Relaxed point defects in YHf3N4 (P63/mmc)

Each is one defect in a periodic cell, named by the atoms that it adds and removes. Nearby atoms may have rearranged, and its site needn't be the most stable one. Unless it was free, the lattice is the bulk crystal's, which may come from another functional.

One interstitial F atom (FHf42N56Y14), relaxed in PBEsol with the lattice free:
113
Lattice="6.4624 5.5966 0 1.6156 -8.3949 0 0 0 -21.3898" pbc="T T T"
Hf 3.238 -5.595 -21.382
Hf 1.622 -2.802 -21.387
Hf 4.852 -2.798 -21.387
Hf 0.007 -0.005 -21.382
Hf 3.234 -0.003 -21.387
Hf 6.464 -0.002 -21.382
N 1.621 -6.531 -20.103
N 3.237 -3.733 -20.098
N 6.466 -3.733 -20.099
N 1.62 -0.936 -20.098
N 4.851 -0.934 -20.098
N 3.237 1.862 -20.099
N 6.468 1.865 -20.099
Hf 1.62 -4.666 -18.786
Hf 4.851 -4.665 -18.788
Hf 3.236 -1.868 -18.791
Hf 6.468 -1.868 -18.786
Hf 1.62 0.931 -18.786
Hf 4.851 0.93 -18.788
Hf 6.468 3.729 -18.788
N 3.237 -5.598 -17.593
N 1.62 -2.8 -17.594
N 4.851 -2.801 -17.594
N 0.005 -0.003 -17.593
N 3.237 -0.002 -17.594
N 6.466 -0.002 -17.593
N 4.852 2.796 -17.595
Y 1.621 -6.531 -16.057
Y 3.236 -3.733 -16.057
Y 6.467 -3.733 -16.057
Y 1.621 -0.934 -16.057
Y 4.852 -0.935 -16.057
Y 3.237 1.863 -16.057
Y 6.468 1.864 -16.057
N 3.236 -5.598 -14.516
N 1.622 -2.801 -14.519
N 4.852 -2.799 -14.519
N 0.005 -0.002 -14.516
N 3.235 -0.003 -14.519
N 6.467 -0.002 -14.516
N 4.852 2.796 -14.519
Hf 1.619 -4.666 -13.324
Hf 4.852 -4.663 -13.321
Hf 3.236 -1.868 -13.316
Hf 6.468 -1.869 -13.324
Hf 1.622 0.932 -13.324
Hf 4.849 0.93 -13.321
Hf 6.47 3.727 -13.321
N 1.621 -6.531 -12.007
N 3.237 -3.737 -12.016
N 6.466 -3.729 -12.013
N 1.617 -0.933 -12.016
N 4.855 -0.933 -12.016
N 3.233 1.861 -12.013
N 6.471 1.862 -12.013
Hf 3.24 -5.595 -10.723
Hf 1.627 -2.801 -10.731
Hf 4.849 -2.795 -10.731
Hf 0.006 -0.007 -10.723
Hf 3.233 -0.008 -10.731
Hf 6.462 -0.001 -10.723
Hf 4.852 2.796 -10.741
N 1.616 -4.69 -9.428
N 4.855 -4.664 -9.444
N 3.236 -1.868 -9.444
N 6.491 -1.86 -9.428
N 1.602 0.947 -9.428
N 4.849 0.933 -9.444
N 6.467 3.725 -9.444
Hf 1.621 -6.531 -8.069
Hf 3.239 -3.725 -8.136
Hf 6.459 -3.745 -8.133
Hf 1.626 -0.942 -8.136
Hf 4.843 -0.936 -8.136
Hf 3.25 1.862 -8.133
Hf 6.461 1.876 -8.133
N 3.327 -5.549 -6.997
N 6.379 0.052 -6.997
N 6.465 5.491 -6.997
N 1.619 -2.793 -6.923
N 4.846 -2.806 -6.923
N 3.243 -0.004 -6.923
N 4.852 2.796 -6.921
F 1.621 -6.531 -5.679
Y 4.833 -4.695 -5.361
Y 3.236 -1.868 -5.359
Y 4.886 0.929 -5.361
Y 6.452 3.76 -5.361
Y 1.618 -4.518 -5.326
Y 6.34 -1.944 -5.326
Y 1.75 0.859 -5.326
N 3.244 -5.596 -3.776
N 1.618 -2.78 -3.783
N 4.835 -2.813 -3.783
N 0.003 -0.011 -3.776
N 3.255 -0.011 -3.783
N 6.461 0.004 -3.776
N 4.852 2.796 -3.805
Hf 1.621 -6.531 -2.59
Hf 3.244 -3.73 -2.583
Hf 6.464 -3.747 -2.591
Hf 1.62 -0.943 -2.583
Hf 4.845 -0.93 -2.583
Hf 3.25 1.868 -2.591
Hf 6.457 1.873 -2.591
N 1.613 -4.668 -1.281
N 4.845 -4.666 -1.283
N 3.236 -1.868 -1.277
N 6.473 -1.873 -1.281
N 1.623 0.938 -1.281
N 4.855 0.925 -1.283
N 6.471 3.735 -1.283
Hf 4.852 2.796 0
